V6PtAl (Pm-3)

V6PtAl was built from Nb6PtAl (Pm-3; itself a constructed crystal) by replacing Nb by V.

Method
Structure relaxed by r2SCAN in our DFT code. Relaxed separately: the hybrid HSE06 (our DFT code), PBEsol (our DFT code) and the machine-learned potential PET-MAD-S 1.6.

Computing times, on virtual CPUs of a shared Intel Xeon server
Method | k-points | One run
r2SCAN (our DFT code) | 7×7×7 | 31 s on 1 CPU
PBEsol (our DFT code) | 7×7×7 | 37 s on 1 CPU
r2SCAN+SOC (our DFT code) | 7×7×7 | 85 s on 1 CPU
HSE06 (our DFT code) | 6×6×6 | 67 s on 4 CPUs
HSE12s (our DFT code) | 6×6×6 | 66 s on 4 CPUs
PET-MAD-S 1.6 | n/a | under 1 s on 1 CPU
One run is the wall time to compute the 8-atom cell from scratch, at fixed geometry with those k-points, plus any analysis of its bands, orbitals and charges, which differs between methods.

HSE06 tends to make a metal's bands too wide and its moments too large, so a GGA is often nearer to measurement. The density of states is a broadened average over interpolated bands, and can be 20% or more from the value at the Fermi level itself.

Structure
Cubic, Pm-3 (No. 200), with a = 4.777 Å
Al 1b (1/2, 1/2, 1/2)
V 6f (0, 1/2, 0.248)
Pt 1a (0, 0, 0)

Stability
At 0 K, PBEsol finds an imaginary vibration in a supercell of 64 atoms, which may only come from too few k-points, though PBEsol in the program GPAW finds no imaginary vibration at the zone centre.

Properties
Property | r2SCAN | HSE06 | PBEsol | PET-MAD-S 1.6
Formation energy (eV/atom) | −0.363 | −0.389 | −0.328 | −0.361
Volume per atom (Å³) | 13.63 | 13.43 | 13.39 | 13.72
Bulk modulus (GPa) | n/a | 219 | 208 | 177
Density of states at E_F (states/eV per atom) | 1.14 | 0.65 | 1.38 | n/a
Shear modulus (GPa) | n/a | 104 | 97 | 75
Debye temperature from elasticity (K) | n/a | 500 | 483 | 426
Highest phonon at Γ (cm⁻¹) | n/a | 366 | 363 | 357

It has no band gap in r2SCAN, and the states at the Fermi level are mainly V d. It has none in HSE06 or HSE12s either.